Relaxed structures: Cmce Ga(111) on P63/mmc Ta4AlC3(0001)

4 cells of Ga(111) on 12 of Ta4AlC3(0001), with [10-1] along [11-20]; the film is strained by −1.2% and −1.4% in the plane and +1.1% along its normal. The learned potential PET-MAD placed the film on the substrate, for up to three pairs of terminations. DFT then relaxed up to 6 Å on each side of the interface, with the rest of the substrate held and the rest of the film rigid, and the same atoms of each slab alone.

The interface (Al12C36Ga64Ta48), relaxed in r2SCAN+rVV10:
160
Lattice="-6.2369 0 0 0 -16.204 0 0 0 34.56" pbc="T T F"
Al -4.677 -15.308 6.533
Al -1.559 -15.308 6.533
Al -3.118 -12.607 6.533
Al 0 -12.607 6.533
Al -4.677 -9.907 6.533
Al -1.559 -9.907 6.533
Al -3.118 -7.206 6.533
Al 0 -7.206 6.533
Al -4.677 -4.505 6.533
Al -1.559 -4.505 6.533
Al -3.118 -1.805 6.533
Al 0 -1.805 6.533
Ta -3.122 -16.2 8.726
Ta -0.004 -16.2 8.726
Ta -4.681 -13.499 8.726
Ta -1.563 -13.499 8.726
Ta -3.122 -10.799 8.726
Ta -0.004 -10.799 8.726
Ta -4.681 -8.098 8.726
Ta -1.563 -8.098 8.726
Ta -3.122 -5.397 8.726
Ta -0.004 -5.397 8.726
Ta -4.681 -2.697 8.726
Ta -1.563 -2.697 8.726
C -3.12 -14.403 9.919
C -0.002 -14.403 9.919
C -4.68 -11.702 9.919
C -1.561 -11.702 9.919
C -3.12 -9.001 9.919
C -0.002 -9.001 9.919
C -4.68 -6.301 9.919
C -1.561 -6.301 9.919
C -3.12 -3.6 9.919
C -0.002 -3.6 9.919
C -4.68 -0.899 9.919
C -1.561 -0.899 9.919
Ta -4.679 -15.305 11.206
Ta -1.56 -15.305 11.206
Ta -3.12 -12.604 11.206
Ta -0.001 -12.604 11.206
Ta -4.679 -9.903 11.206
Ta -1.56 -9.903 11.206
Ta -3.12 -7.203 11.206
Ta -0.001 -7.203 11.206
Ta -4.679 -4.502 11.206
Ta -1.56 -4.502 11.206
Ta -3.12 -1.802 11.206
Ta -0.001 -1.802 11.206
C -4.677 -13.509 12.527
C -1.559 -13.505 12.53
C -3.117 -10.797 12.522
C -0.001 -10.796 12.524
C -4.68 -8.1 12.532
C -1.561 -8.103 12.53
C -3.122 -5.4 12.534
C -0.003 -5.4 12.534
C -4.682 -2.699 12.539
C -1.563 -2.699 12.539
C -3.121 -0.011 12.538
C -0.001 -0.011 12.538
Ta -1.561 -11.711 13.85
Ta -3.111 -14.416 13.865
Ta -0.006 -14.416 13.862
Ta -4.676 -11.697 13.852
Ta -3.122 -9 13.874
Ta -0.002 -8.996 13.87
Ta -4.685 -6.306 13.871
Ta -1.558 -6.306 13.88
Ta -3.13 -3.609 13.875
Ta 0.001 -3.603 13.877
Ta -4.674 -0.896 13.901
Ta -1.562 -0.897 13.902
C -3.092 -12.602 15.114
C -0.013 -12.599 15.105
C -4.678 -9.906 15.124
C -1.562 -9.9 15.125
C -1.565 -4.495 15.132
C -4.677 -15.316 15.164
C -1.557 -15.306 15.156
C -6.233 -7.204 15.16
C -3.133 -7.216 15.152
C -4.69 -4.477 15.162
C -3.125 -1.803 15.165
C -0.003 -1.812 15.158
Ta -4.67 -13.472 16.244
Ta -1.538 -13.5 16.328
Ta -3.121 -10.812 16.311
Ta 0 -10.805 16.299
Ta -4.691 -8.133 16.346
Ta -3.127 -5.408 16.298
Ta -0.014 -5.397 16.316
Ta -1.572 -2.73 16.349
Ta -3.114 -16.181 16.39
Ta -1.563 -8.101 16.355
Ta -4.677 -2.683 16.409
Ta -0.003 -0.009 16.356
Ga -4.7 -6.279 18.393
Ga -3.312 -14.027 18.51
Ga -1.534 -11.694 18.524
Ga -4.693 -11.511 18.487
Ga -0.211 -9.228 18.535
Ga -1.615 -6.264 18.502
Ga -6.023 -13.879 18.577
Ga -2.851 -9.225 18.57
Ga -0.244 -1.843 18.619
Ga -2.827 -1.743 18.615
Ga -3.338 -4.133 18.729
Ga -4.732 -0.023 18.797
Ga -1.427 -15.706 18.904
Ga -6.074 -4.219 18.975
Ga -4.612 -8.113 19.894
Ga -2.153 -12.997 20.597
Ga -4.792 -12.852 20.681
Ga -1.771 -5.082 20.803
Ga -3.426 -1.098 20.993
Ga -0.381 -9.102 21.117
Ga -6.009 -0.823 21.174
Ga -4.352 -4.676 21.251
Ga -2.869 -8.908 21.525
Ga -1.739 -15.472 21.596
Ga -0.2 -3.224 21.751
Ga -3.286 -11.232 22.114
Ga -4.917 -6.937 22.106
Ga -4.301 -15.121 22.337
Ga -1.319 -6.906 22.427
Ga -0.331 -13.513 22.454
Ga -5.876 -10.973 22.502
Ga -2.737 -2.96 22.492
Ga -0.132 -15.89 24.039
Ga -1.691 -11.839 24.039
Ga -3.251 -7.788 24.039
Ga -4.81 -3.737 24.039
Ga -2.752 -15.725 24.458
Ga -4.311 -11.674 24.458
Ga -5.87 -7.623 24.458
Ga -1.193 -3.571 24.458
Ga -4.751 -14.019 25.062
Ga -0.073 -9.968 25.062
Ga -1.632 -5.917 25.062
Ga -3.192 -1.866 25.062
Ga -1.098 -13.82 25.388
Ga -2.657 -9.769 25.388
Ga -4.216 -5.718 25.388
Ga -5.775 -1.667 25.388
Ga -3.088 -14.796 26.934
Ga -4.648 -10.745 26.934
Ga -6.207 -6.694 26.934
Ga -1.529 -2.643 26.934
Ga -5.841 -14.511 27.674
Ga -1.163 -10.46 27.674
Ga -2.722 -6.409 27.674
Ga -4.282 -2.358 27.674
Ga -1.49 -12.883 27.865
Ga -3.05 -8.832 27.865
Ga -4.609 -4.781 27.865
Ga -6.168 -0.73 27.865
Ga -4.07 -12.781 28.145
Ga -5.629 -8.73 28.145
Ga -0.952 -4.679 28.145
Ga -2.511 -0.628 28.145

The strained slab of Cmce Ga(111) alone (Ga64), relaxed in r2SCAN+rVV10:
64
Lattice="-6.2369 0 0 0 -16.204 0 0 0 24" pbc="T T F"
Ga -3.726 -10.038 6.896
Ga -0.603 -1.936 6.91
Ga -6.176 -9.919 7.605
Ga -3.055 -1.817 7.605
Ga -1.924 -8.424 7.737
Ga -5.038 -0.318 7.736
Ga -4.666 -14.081 7.864
Ga -2.002 -14.146 7.94
Ga -5.119 -6.048 7.942
Ga -1.548 -5.983 7.875
Ga -0.271 -12.313 7.994
Ga -3.392 -4.21 8.002
Ga -3.146 -11.923 8.464
Ga -0.026 -3.826 8.47
Ga -4.431 -8.264 8.686
Ga -1.312 -0.156 8.687
Ga -0.333 -9.017 10.096
Ga -3.449 -0.912 10.095
Ga -5.008 -13 10.249
Ga -1.891 -4.897 10.256
Ga -1.37 -12.797 10.566
Ga -4.49 -4.696 10.57
Ga -2.865 -8.794 10.679
Ga -5.982 -0.69 10.677
Ga -1.764 -15.2 11.046
Ga -4.884 -7.1 11.043
Ga -3.338 -11.162 11.073
Ga -0.22 -3.057 11.074
Ga -4.36 -14.996 11.563
Ga -5.942 -10.888 11.595
Ga -1.242 -6.896 11.563
Ga -2.824 -2.783 11.597
Ga -0.142 -15.934 13.132
Ga -1.702 -11.883 13.132
Ga -3.261 -7.832 13.132
Ga -4.82 -3.781 13.132
Ga -2.762 -15.769 13.55
Ga -4.322 -11.718 13.55
Ga -5.881 -7.667 13.55
Ga -1.203 -3.616 13.55
Ga -4.761 -14.063 14.154
Ga -0.083 -10.012 14.154
Ga -1.643 -5.961 14.154
Ga -3.202 -1.91 14.154
Ga -1.108 -13.864 14.48
Ga -2.667 -9.813 14.48
Ga -4.226 -5.762 14.48
Ga -5.785 -1.711 14.48
Ga -3.099 -14.84 16.026
Ga -4.658 -10.789 16.026
Ga -6.217 -6.738 16.026
Ga -1.539 -2.687 16.026
Ga -5.851 -14.555 16.767
Ga -1.173 -10.504 16.767
Ga -2.733 -6.453 16.767
Ga -4.292 -2.402 16.767
Ga -1.501 -12.927 16.957
Ga -3.06 -8.876 16.957
Ga -4.619 -4.825 16.957
Ga -6.178 -0.774 16.957
Ga -4.08 -12.825 17.237
Ga -5.639 -8.774 17.237
Ga -0.962 -4.723 17.237
Ga -2.521 -0.672 17.237
